Relaxed point defects in SiC (P63mc)

Each is one defect in a periodic cell, named by the atoms that it adds and removes. Nearby atoms may have rearranged, and its site needn't be the most stable one. Unless it was free, the lattice is the bulk crystal's, which may come from another functional.

One interstitial Ni atom (C48NiSi48, charge +2, atomic moments summing to 1.7 μB), relaxed in r2SCAN:
97
Lattice="0 0 10.0762 9.233 5.3307 0 0 10.6613 0" pbc="T T T"
C 1.537 7.904 1.85
C 0.002 0.001 1.904
C 1.537 2.662 1.901
C 4.692 2.709 1.851
C 3.083 5.314 1.887
C 6.166 5.343 1.887
C 4.598 7.997 1.886
C 7.615 8.04 1.85
C 9.226 10.644 1.886
C 3.075 10.66 1.901
C 6.144 10.674 1.887
C 7.71 13.33 1.888
Si 3.224 1.861 2.445
Si 9.081 7.195 2.442
Si 1.539 9.597 2.442
Si 7.68 4.435 2.538
Si 1.537 4.455 2.535
Si 4.633 4.466 2.52
Si 3.088 7.077 2.519
Si 6.121 7.11 2.52
Si 4.628 9.764 2.535
Si 7.673 9.797 2.519
Si 6.184 12.441 2.52
Si 9.218 12.407 2.52
Ni 1.531 0.884 3.346
C 3.08 1.777 4.417
C 4.612 4.44 4.41
C 7.677 4.433 4.423
C 1.538 4.458 4.421
C 3.077 7.11 4.41
C 6.156 7.105 4.411
C 9.227 7.111 4.417
C 1.539 9.765 4.416
C 4.631 9.764 4.421
C 7.696 9.771 4.41
C 6.151 12.435 4.411
C 9.231 12.44 4.411
Si 3.082 5.336 5.048
Si 6.145 5.333 5.048
Si 1.537 7.97 5.049
Si 4.617 7.987 5.047
Si 7.673 8.007 5.049
Si 6.163 10.662 5.047
Si 9.227 10.666 5.047
Si 7.691 13.317 5.047
Si 1.538 2.729 5.094
Si 4.636 2.677 5.051
Si 9.176 5.297 5.096
Si 3.133 10.627 5.094
C 1.539 2.667 6.948
C 3.08 5.33 6.928
C 6.154 5.332 6.927
C 9.229 5.328 6.949
C 1.537 7.996 6.927
C 4.615 7.994 6.927
C 7.695 7.995 6.927
C 3.08 10.658 6.948
C 6.157 10.663 6.927
C 9.23 10.661 6.927
C 4.615 13.324 6.929
C 7.694 13.324 6.927
Si 3.084 3.56 7.564
Si 6.163 3.558 7.554
Si 1.539 6.209 7.553
Si 4.617 6.22 7.562
Si 7.685 6.221 7.565
Si 3.081 8.874 7.563
Si 6.148 8.889 7.552
Si 9.228 8.891 7.563
Si 1.539 11.548 7.562
Si 7.695 11.549 7.562
Si 4.626 11.55 7.564
Si 9.23 14.205 7.565
C 6.169 3.562 9.442
C 1.54 6.204 9.441
C 6.144 8.892 9.441
C 3.083 3.551 9.458
C 4.617 6.22 9.455
C 7.695 6.223 9.459
C 0.004 8.883 9.459
C 3.073 8.882 9.458
C 9.23 8.881 9.458
C 1.541 11.549 9.453
C 7.695 11.549 9.455
C 4.618 11.554 9.459
Si 4.639 2.677 10.043
Si 1.538 7.97 10.04
Si 7.672 8.008 10.041
Si 0.005 0.003 10.058
Si 1.539 2.66 10.058
Si 3.08 5.328 10.072
Si 6.155 5.333 10.072
Si 4.613 7.996 10.071
Si 3.074 10.663 10.058
Si 6.155 10.664 10.072
Si 9.231 10.658 10.071
Si 7.696 13.325 10.073

One interstitial Ni atom (C48NiSi48, charge +4), relaxed in r2SCAN:
97
Lattice="0 0 10.0762 9.233 5.3307 0 0 10.6613 0" pbc="T T T"
C 4.693 2.71 1.844
C 1.539 7.893 1.85
C 0.03 0.019 1.932
C 1.528 2.659 1.898
C 3.084 5.309 1.885
C 6.178 5.346 1.888
C 4.594 7.998 1.886
C 7.604 8.049 1.851
C 9.224 10.639 1.886
C 3.068 10.656 1.897
C 6.14 10.678 1.884
C 7.719 13.337 1.889
Si 9.068 7.227 2.441
Si 1.559 9.571 2.443
Si 3.233 12.526 2.437
Si 1.542 4.463 2.545
Si 4.641 4.468 2.518
Si 3.094 7.071 2.52
Si 6.119 7.115 2.523
Si 4.635 9.764 2.545
Si 7.67 9.806 2.52
Si 6.189 12.445 2.518
Si 9.222 12.402 2.524
Si 7.684 15.097 2.56
Ni 1.514 0.877 3.281
C 0.015 1.769 4.403
C 4.604 4.435 4.405
C 7.673 4.429 4.431
C 1.536 4.461 4.424
C 3.076 7.115 4.411
C 6.153 7.1 4.413
C 1.54 9.788 4.402
C 4.631 9.761 4.423
C 7.698 9.768 4.411
C 3.033 12.41 4.387
C 6.141 12.43 4.405
C 9.225 12.439 4.413
Si 4.639 2.68 5.047
Si 1.525 2.733 5.096
Si 3.076 5.335 5.055
Si 6.14 5.33 5.059
Si 9.169 5.293 5.104
Si 1.528 7.953 5.053
Si 4.612 7.989 5.056
Si 7.651 8.01 5.052
Si 3.13 10.616 5.095
Si 6.157 10.658 5.055
Si 9.223 10.66 5.056
Si 7.685 13.314 5.059
C 1.538 2.67 6.944
C 4.604 2.658 6.917
C 3.081 5.334 6.93
C 6.152 5.331 6.932
C 9.229 5.328 6.949
C 1.538 8.004 6.925
C 4.617 7.992 6.931
C 7.702 7.989 6.924
C 3.081 10.657 6.943
C 6.161 10.662 6.93
C 9.23 10.663 6.932
C 7.694 13.322 6.932
Si 3.078 3.557 7.563
Si 6.161 3.556 7.552
Si 1.538 6.205 7.555
Si 4.615 6.218 7.57
Si 7.685 6.215 7.571
Si 3.079 8.878 7.566
Si 6.143 8.889 7.555
Si 9.228 8.888 7.566
Si 1.539 11.548 7.554
Si 4.62 11.548 7.562
Si 7.693 11.548 7.571
Si 9.226 14.208 7.571
C 1.546 0.893 9.44
C 1.542 6.205 9.439
C 6.145 8.893 9.439
C 6.173 14.224 9.438
C 3.086 3.553 9.455
C 4.621 6.218 9.46
C 7.703 6.227 9.468
C 0.011 8.888 9.468
C 3.077 8.88 9.461
C 9.228 8.885 9.461
C 4.621 11.556 9.456
C 7.697 11.553 9.46
Si 1.545 2.663 10.045
Si 4.647 2.682 10.034
Si 1.543 7.967 10.039
Si 7.672 8.013 10.04
Si 3.078 10.667 10.045
Si 0.022 0.012 10.051
Si 0.002 5.331 10.073
Si 3.085 5.33 10.071
Si 6.163 5.334 10.074
Si 4.618 7.996 10.073
Si 6.159 10.667 10.071
Si 7.702 13.33 10.074

One interstitial Ni atom (C48NiSi48, charge +1, atomic moments summing to 0.8 μB), loosely relaxed in r2SCAN:
97
Lattice="0 0 10.0762 9.233 5.3307 0 0 10.6613 0" pbc="T T T"
Si 4.617 2.667 0.004
Si 3.08 5.342 0.009
Si 6.141 5.329 0.006
Si 1.535 7.99 0.003
Si 4.622 7.988 0.008
Si 7.687 7.997 0.003
Si 6.165 10.658 0.009
Si 9.228 10.67 0.007
Si 7.684 13.316 0.007
Ni 1.552 11.552 1.342
C 4.633 2.677 1.894
C 1.523 2.753 1.907
C 3.086 5.338 1.896
C 6.148 5.336 1.894
C 9.152 5.292 1.882
C 1.533 7.97 1.893
C 4.613 7.998 1.896
C 7.667 8.007 1.893
C 3.149 10.609 1.913
C 6.163 10.665 1.896
C 9.232 10.657 1.896
C 7.693 13.316 1.895
Si 1.551 4.482 2.545
Si 4.618 4.454 2.534
Si 3.085 7.104 2.533
Si 6.143 7.105 2.532
Si 4.657 9.761 2.545
Si 7.695 9.782 2.533
Si 6.165 12.434 2.534
Si 9.224 12.429 2.533
Si 7.663 15.083 2.539
Si 9.164 7.165 2.595
Si 1.561 9.685 2.595
Si 3.157 12.477 2.598
C 3.083 1.782 4.447
C 4.613 4.443 4.423
C 7.683 4.436 4.423
C 1.539 4.453 4.427
C 3.078 7.11 4.423
C 6.153 7.106 4.422
C 9.225 7.109 4.449
C 1.535 9.766 4.448
C 4.625 9.769 4.427
C 7.695 9.773 4.423
C 6.153 12.436 4.424
C 9.229 12.438 4.422
Si 6.15 5.33 5.05
Si 1.536 2.678 5.054
Si 4.628 2.673 5.061
Si 3.079 5.335 5.053
Si 9.218 5.323 5.052
Si 1.536 7.981 5.059
Si 4.617 7.993 5.051
Si 7.68 8.003 5.059
Si 3.085 10.655 5.053
Si 6.159 10.661 5.053
Si 9.23 10.665 5.051
Si 7.69 13.324 5.05
C 1.536 2.671 6.933
C 4.619 2.668 6.938
C 3.077 5.333 6.935
C 6.148 5.329 6.932
C 9.222 5.325 6.93
C 1.536 7.989 6.936
C 4.616 7.994 6.934
C 7.686 7.999 6.935
C 3.08 10.658 6.933
C 6.156 10.66 6.935
C 9.23 10.664 6.934
C 7.688 13.322 6.933
Si 1.533 0.886 7.535
Si 3.083 3.559 7.555
Si 6.157 3.555 7.567
Si 1.537 6.214 7.567
Si 4.615 6.219 7.566
Si 7.682 6.222 7.552
Si 3.077 8.874 7.554
Si 6.15 8.886 7.567
Si 9.223 8.89 7.554
Si 7.693 11.549 7.566
Si 4.623 11.552 7.555
Si 9.229 14.204 7.552
C 1.52 0.883 9.396
C 3.094 3.569 9.449
C 7.667 6.227 9.444
C 3.079 8.863 9.447
C 9.214 8.899 9.446
C 4.635 11.557 9.45
C 9.225 14.188 9.444
C 6.155 3.554 9.462
C 1.538 6.216 9.462
C 4.614 6.22 9.459
C 6.152 8.886 9.462
C 7.693 11.548 9.459
Si 1.537 2.745 10.025
Si 9.159 5.288 10.011
Si 3.145 10.62 10.029

One interstitial Ni atom (C48NiSi48, charge +3, atomic moments summing to 1.1 μB), relaxed in r2SCAN:
97
Lattice="0 0 10.0762 9.233 5.3307 0 0 10.6613 0" pbc="T T T"
Si 0.002 5.328 -0.001
Si 3.083 5.328 0
Si 6.161 5.335 0.001
Si 4.616 7.996 -0.001
Si 6.158 10.665 0
Si 7.702 13.327 0.001
C 0.002 0.001 1.901
C 1.534 2.658 1.904
C 4.693 2.709 1.851
C 3.082 5.312 1.888
C 6.166 5.342 1.889
C 1.538 7.904 1.85
C 4.598 7.995 1.887
C 7.614 8.041 1.851
C 9.224 10.645 1.887
C 3.071 10.66 1.903
C 6.142 10.674 1.888
C 7.71 13.33 1.889
Si 9.079 7.195 2.443
Si 1.538 9.597 2.444
Si 7.685 4.437 2.538
Si 1.538 4.456 2.537
Si 4.636 4.468 2.521
Si 3.09 7.079 2.519
Si 6.125 7.111 2.521
Si 4.628 9.764 2.537
Si 7.675 9.798 2.519
Si 6.188 12.442 2.522
Si 9.221 12.41 2.521
Si 3.23 12.524 2.45
Ni 1.533 0.887 3.33
C 3.082 1.778 4.416
C 4.613 4.441 4.41
C 7.679 4.433 4.422
C 1.537 4.458 4.42
C 3.077 7.109 4.409
C 6.156 7.105 4.411
C 9.229 7.107 4.412
C 1.538 9.77 4.411
C 4.629 9.763 4.42
C 7.694 9.772 4.409
C 6.152 12.436 4.41
C 9.231 12.44 4.411
Si 4.634 2.676 5.049
Si 3.078 5.332 5.047
Si 6.143 5.332 5.048
Si 1.535 7.965 5.049
Si 4.613 7.987 5.047
Si 7.666 8.009 5.049
Si 6.157 10.662 5.047
Si 9.223 10.662 5.047
Si 7.688 13.316 5.048
Si 1.535 2.726 5.09
Si 9.175 5.298 5.094
Si 3.128 10.628 5.09
C 1.538 2.667 6.944
C 4.617 2.665 6.925
C 3.082 5.329 6.925
C 6.155 5.332 6.926
C 9.229 5.328 6.947
C 1.539 7.996 6.924
C 4.616 7.993 6.925
C 7.695 7.995 6.924
C 3.08 10.659 6.944
C 6.157 10.664 6.925
C 9.231 10.661 6.925
C 7.696 13.324 6.926
Si 1.535 0.886 7.563
Si 3.08 3.555 7.565
Si 6.161 3.557 7.556
Si 1.536 6.205 7.555
Si 4.613 6.217 7.564
Si 7.683 6.22 7.567
Si 3.076 8.875 7.564
Si 6.142 8.889 7.555
Si 9.224 8.887 7.564
Si 7.691 11.547 7.564
Si 4.62 11.551 7.565
Si 9.228 14.205 7.567
C 6.171 3.562 9.441
C 1.54 6.203 9.439
C 6.143 8.892 9.439
C 3.084 3.551 9.456
C 4.618 6.218 9.454
C 7.696 6.225 9.457
C 0.006 8.882 9.457
C 3.075 8.881 9.456
C 9.23 8.882 9.456
C 1.541 11.55 9.451
C 4.618 11.555 9.456
C 7.695 11.55 9.454
Si 1.542 7.97 10.044
Si 7.675 8.01 10.044
Si 4.644 13.341 10.046
Si 0.007 0.004 10.061
Si 1.544 2.662 10.062
Si 3.078 10.665 10.062

One interstitial Ni atom (C92NiSi92), relaxed in r2SCAN:
185
Lattice="1.5388 7.996 10.0762 10.7718 7.996 0 -9.233 10.6613 0" pbc="T T T"
Si -3.076 5.329 0
Si -0.005 5.34 0.003
Si 3.081 5.34 0.003
Si 6.154 5.331 0
Si -4.61 7.987 0.003
Si -1.54 7.998 0
Si 1.537 7.997 0
Si 4.614 7.999 -0.001
Si 7.682 7.995 0.002
Si -3.068 10.66 0.003
Si 0.003 10.661 -0.001
Si -1.54 13.324 -0.001
Si -0.008 15.983 0.002
Ni -7.698 11.549 1.279
C 1.54 2.761 1.921
C -0.006 5.345 1.89
C 3.082 5.345 1.89
C -4.608 7.985 1.89
C -1.54 7.999 1.887
C 1.538 7.999 1.887
C 4.613 8.001 1.886
C 7.679 7.994 1.888
C -6.073 10.614 1.921
C -3.064 10.659 1.89
C 0.004 10.66 1.887
C 3.077 10.663 1.886
C 6.151 10.662 1.886
C 9.212 10.673 1.884
C -4.595 13.339 1.885
C -1.537 13.323 1.887
C 1.538 13.321 1.885
C 4.619 13.321 1.885
C 7.694 13.327 1.887
C -3.078 15.994 1.887
C -0.011 15.979 1.89
C 3.077 15.966 1.884
C 1.454 18.607 1.921
Si -1.542 4.451 2.519
Si 1.538 4.474 2.529
Si -3.074 7.103 2.519
Si -0.004 7.115 2.517
Si 3.078 7.116 2.517
Si 6.148 7.108 2.517
Si -4.589 9.756 2.53
Si -1.532 9.773 2.518
Si 1.54 9.775 2.515
Si 4.615 9.775 2.515
Si 7.683 9.77 2.518
Si -3.068 12.434 2.52
Si 0.001 12.435 2.517
Si 3.078 12.439 2.515
Si 6.157 12.436 2.517
Si -4.615 15.114 2.519
Si -1.544 15.096 2.519
Si 1.53 15.094 2.518
Si 4.624 15.094 2.519
Si -0.029 17.752 2.529
Si 10.713 9.804 2.567
Si -6.098 12.471 2.567
Si 3.076 17.701 2.567
C 1.537 4.455 4.42
C -0.004 7.11 4.409
C 3.077 7.111 4.41
C -4.606 9.766 4.422
C -1.537 9.773 4.412
C 1.539 9.775 4.408
C 4.616 9.774 4.408
C 7.693 9.771 4.413
C -6.152 12.44 4.438
C -3.078 12.436 4.415
C -0.001 12.438 4.411
C 3.077 12.441 4.407
C 6.155 12.439 4.411
C 9.232 12.437 4.414
C -4.619 15.103 4.414
C -1.542 15.099 4.413
C 1.536 15.104 4.414
C 4.617 15.104 4.414
C 7.695 15.101 4.413
C -3.081 17.768 4.409
C -0.012 17.761 4.42
C 3.077 17.763 4.438
C 1.533 20.436 4.437
Si -0.003 5.335 5.038
Si -1.541 7.996 5.035
Si 1.535 7.996 5.028
Si 4.617 7.996 5.029
Si -3.074 10.659 5.041
Si 0 10.661 5.033
Si 3.077 10.665 5.028
Si 6.154 10.662 5.033
Si 9.225 10.664 5.049
Si -4.611 13.33 5.049
Si -1.539 13.325 5.038
Si 1.538 13.327 5.034
Si 4.616 13.327 5.034
Si 7.693 13.327 5.038
Si -6.157 15.996 5.036
Si -3.078 15.992 5.035
Si -0.005 15.989 5.041
Si 3.076 15.984 5.049
Si 6.158 15.989 5.041
Si -1.543 18.654 5.038
Si 1.529 18.651 5.041
Si 4.625 18.652 5.041
Si 3.076 21.333 5.041
C 1.533 7.994 6.911
C -3.076 10.661 6.928
C -0.002 10.662 6.919
C 3.077 10.667 6.911
C 6.156 10.663 6.919
C -4.613 13.328 6.932
C -1.538 13.326 6.926
C 1.538 13.328 6.922
C 4.616 13.329 6.922
C 7.693 13.327 6.926
C 10.767 13.327 6.924
C -6.154 15.992 6.922
C -3.076 15.99 6.922
C -0.002 15.99 6.928
C 3.077 15.988 6.932
C 6.155 15.991 6.928
C 9.229 15.992 6.922
C -4.613 18.656 6.912
C -1.539 18.657 6.924
C 1.536 18.655 6.929
C 4.619 18.656 6.929
C -0.004 21.323 6.932
C 3.077 21.326 6.929
Si -0.004 8.886 7.544
Si 3.077 8.884 7.524
Si 1.535 11.552 7.544
Si 4.619 11.552 7.544
Si -7.695 16.877 7.545
Si -4.616 16.877 7.546
Si -3.075 19.548 7.546
Si -1.538 11.55 7.557
Si 7.692 11.551 7.558
Si -3.075 14.216 7.559
Si -0.001 14.215 7.557
Si 3.077 14.213 7.558
Si 6.155 14.216 7.557
Si 9.232 14.216 7.556
Si -1.54 16.881 7.556
Si 1.537 16.879 7.559
Si 4.616 16.879 7.559
Si 7.693 16.88 7.557
Si -0.001 19.545 7.558
Si 3.077 19.545 7.554
Si 6.157 19.545 7.559
Si 1.536 22.212 7.558
Si 4.617 22.212 7.557
C 3.078 8.884 9.358
C 1.524 11.564 9.439
C 4.631 11.565 9.439
C -4.611 16.861 9.44
C 10.751 16.885 9.439
C 3.079 19.545 9.448
C -3.058 19.551 9.441
C 3.071 24.856 9.439
C -1.539 11.55 9.45
C -3.075 14.211 9.452
C -0.002 14.219 9.451
C 3.077 14.215 9.453
C 6.156 14.219 9.451
C 9.231 14.215 9.451
C -1.54 16.881 9.451
C 1.538 16.88 9.452
C 4.614 16.881 9.452
C 7.689 16.882 9.45
C 0.004 19.544 9.452
C 6.155 19.545 9.451
C -1.539 22.212 9.452
C 1.536 22.207 9.451
C 4.617 22.21 9.451
Si 3.077 10.724 10.03
Si 12.255 15.96 10.03
Si -4.563 18.626 10.031
Si -0.002 10.661 10.073
Si 4.616 18.658 10.074
Si 7.693 18.658 10.074
Si -3.077 21.323 10.074
Si 3.077 21.321 10.074
Si 6.156 21.321 10.074
Si 4.616 23.986 10.073
